Relaxed point defects in Ba2As2ZnMgF2 (P-4m2)

Each is one defect in a periodic cell, named by the atoms that it adds and removes. Nearby atoms may have rearranged, and its site needn't be the most stable one. Unless it was free, the lattice is the bulk crystal's, which may come from another functional.

One Zn vacancy (As16Ba16F16Mg8Zn7), relaxed in r2SCAN:
63
Lattice="-8.6014 -8.6014 0 8.6014 -8.6014 0 0 25.8041 9.6289" pbc="T T T"
F 0.008 -12.902 0.011
F -2.15 -10.752 0
F -4.309 -8.601 0.011
F -6.451 -6.451 0.004
F -2.194 -6.451 0.034
F 6.495 -6.451 0.034
F -4.309 -4.301 0.011
F -2.15 -2.15 0
F 0.008 0 0.011
Ba 0.004 -10.738 1.519
Ba -0.02 -6.451 1.505
Ba 4.321 -6.451 1.505
Ba 0.004 -2.164 1.519
Ba 4.296 -2.164 1.519
Ba -4.305 -2.136 1.519
Ba -4.331 -6.451 1.558
Ba 0.03 2.15 1.558
As 2.15 -0.154 3.221
As 2.15 4.454 3.221
As -2.161 -4.309 3.319
As 2.15 -4.349 3.291
As -6.451 0.048 3.291
As -2.139 0.008 3.319
As 6.44 0.008 3.319
As -2.139 4.292 3.319
Zn 2.15 -2.156 4.763
Mg 0.094 0.094 4.814
Mg 4.207 0.094 4.814
Mg 0.094 4.207 4.814
Mg 4.207 4.207 4.814
Mg -4.301 4.301 4.814
Zn -2.15 6.451 4.814
Zn 2.15 6.457 4.763
Zn 6.451 6.451 4.814
Mg 0 8.601 4.814
Mg 4.301 8.601 4.814
Zn 2.15 10.752 4.814
Mg 0 12.902 4.814
Zn -2.156 2.15 4.866
Zn -2.144 10.752 4.866
As 0.008 6.44 6.31
As 4.292 6.44 6.31
As -4.309 6.462 6.31
As 0.048 10.752 6.338
As 4.252 10.752 6.338
As 0.008 15.063 6.31
As -0.154 2.15 6.407
As -4.147 10.752 6.407
Ba -2.136 8.606 8.109
Ba 2.15 8.581 8.124
Ba -6.451 12.872 8.07
Ba -2.136 12.898 8.109
Ba 2.15 12.922 8.124
Ba 6.437 12.898 8.109
Ba -2.164 17.207 8.109
Ba 2.15 17.233 8.07
F -4.301 12.894 9.618
F -6.451 15.009 9.595
F 2.15 15.096 9.595
F 0 17.211 9.618
F 4.301 17.211 9.618
F 2.15 19.353 9.625
F 0 21.495 9.618
